Relaxed crystal structures

HfCoSiH (P4/nmm), relaxed in r2SCAN:
{"group": "P4/nmm", "origin": 2, "cell": {"a": 3.686, "c": 6.557}, "sites": [["Hf", "2c", 0.25, 0.25, 0.3411], ["Co", "2a", 0.75, 0.25, 0], ["Si", "2c", 0.25, 0.25, 0.8062], ["H", "2b", 0.75, 0.25, 0.5]]}

HfCoC2 (P4/nmm), relaxed in r2SCAN:
{"group": "P4/nmm", "origin": 2, "cell": {"a": 3.331, "c": 7.133}, "sites": [["Hf", "2c", 0.25, 0.25, 0.3362], ["Co", "2a", 0.75, 0.25, 0], ["C", "2c", 0.25, 0.25, 0.8467], ["C", "2c", 0.25, 0.25, 0.6435]]}

CoIr5 (P4/nmm), relaxed in r2SCAN:
{"group": "P4/nmm", "origin": 2, "cell": {"a": 3.82, "c": 11.345}, "sites": [["Ir", "2a", 0.75, 0.25, 0], ["Co", "2c", 0.25, 0.25, 0.1665], ["Ir", "2c", 0.25, 0.25, 0.8361], ["Ir", "4f", 0.75, 0.25, 0.3299], ["Ir", "2c", 0.25, 0.25, 0.4969]]}

ReCoIr6 (P4/nmm), relaxed in r2SCAN:
{"group": "P4/nmm", "origin": 2, "cell": {"a": 3.826, "c": 15.231}, "sites": [["Ir", "2a", 0.75, 0.25, 0], ["Co", "2c", 0.25, 0.25, 0.121], ["Ir", "2c", 0.25, 0.25, 0.8766], ["Ir", "4f", 0.75, 0.25, 0.2486], ["Re", "2c", 0.25, 0.25, 0.3726], ["Ir", "2c", 0.25, 0.25, 0.6282], ["Ir", "2b", 0.75, 0.25, 0.5]]}

ReCoOs2Ir4 (P4/nmm), relaxed in r2SCAN:
{"group": "P4/nmm", "origin": 2, "cell": {"a": 3.804, "c": 15.308}, "sites": [["Ir", "2a", 0.75, 0.25, 0], ["Co", "2c", 0.25, 0.25, 0.1229], ["Os", "2c", 0.25, 0.25, 0.8793], ["Ir", "4f", 0.75, 0.25, 0.2485], ["Re", "2c", 0.25, 0.25, 0.3702], ["Os", "2c", 0.25, 0.25, 0.6269], ["Ir", "2b", 0.75, 0.25, 0.5]]}

CoOs3Ir6 (P4/nmm), relaxed in r2SCAN:
{"group": "P4/nmm", "origin": 2, "cell": {"a": 3.814, "c": 19.104}, "sites": [["Ir", "2a", 0.75, 0.25, 0], ["Co", "2c", 0.25, 0.25, 0.0978], ["Ir", "2c", 0.25, 0.25, 0.9024], ["Ir", "4f", 0.75, 0.25, 0.1986], ["Os", "2c", 0.25, 0.25, 0.2958], ["Os", "2c", 0.25, 0.25, 0.7024], ["Ir", "4f", 0.75, 0.25, 0.3993], ["Os", "2c", 0.25, 0.25, 0.5001]]}

Re2CoIr7 (P4/nmm), relaxed in r2SCAN:
{"group": "P4/nmm", "origin": 2, "cell": {"a": 3.83, "c": 19.121}, "sites": [["Ir", "2a", 0.75, 0.25, 0], ["Co", "2c", 0.25, 0.25, 0.0958], ["Ir", "2c", 0.25, 0.25, 0.9019], ["Ir", "4f", 0.75, 0.25, 0.1982], ["Re", "2c", 0.25, 0.25, 0.2946], ["Ir", "2c", 0.25, 0.25, 0.7035], ["Ir", "4f", 0.75, 0.25, 0.3992], ["Re", "2c", 0.25, 0.25, 0.5017]]}

ReCoOsIr7 (P4/nmm), relaxed in r2SCAN:
{"group": "P4/nmm", "origin": 2, "cell": {"a": 3.825, "c": 19.094}, "sites": [["Ir", "2a", 0.75, 0.25, 0], ["Co", "2c", 0.25, 0.25, 0.096], ["Ir", "2c", 0.25, 0.25, 0.9016], ["Ir", "4f", 0.75, 0.25, 0.1982], ["Re", "2c", 0.25, 0.25, 0.2954], ["Ir", "2c", 0.25, 0.25, 0.7024], ["Ir", "4f", 0.75, 0.25, 0.3993], ["Os", "2c", 0.25, 0.25, 0.5025]]}

CoOs2Ir5 (P4/nmm), relaxed in r2SCAN:
{"group": "P4/nmm", "origin": 2, "cell": {"a": 3.811, "c": 15.246}, "sites": [["Ir", "2a", 0.75, 0.25, 0], ["Co", "2c", 0.25, 0.25, 0.1228], ["Ir", "2c", 0.25, 0.25, 0.8778], ["Ir", "4f", 0.75, 0.25, 0.249], ["Os", "2c", 0.25, 0.25, 0.3712], ["Os", "2c", 0.25, 0.25, 0.6269], ["Ir", "2b", 0.75, 0.25, 0.5]]}

ReCoOsIr5 (P4/nmm), relaxed in r2SCAN:
{"group": "P4/nmm", "origin": 2, "cell": {"a": 3.83, "c": 15.179}, "sites": [["Ir", "2a", 0.75, 0.25, 0], ["Co", "2c", 0.25, 0.25, 0.1217], ["Ir", "2c", 0.25, 0.25, 0.8764], ["Ir", "4f", 0.75, 0.25, 0.2482], ["Re", "2c", 0.25, 0.25, 0.3738], ["Ir", "2c", 0.25, 0.25, 0.6254], ["Os", "2b", 0.75, 0.25, 0.5]]}
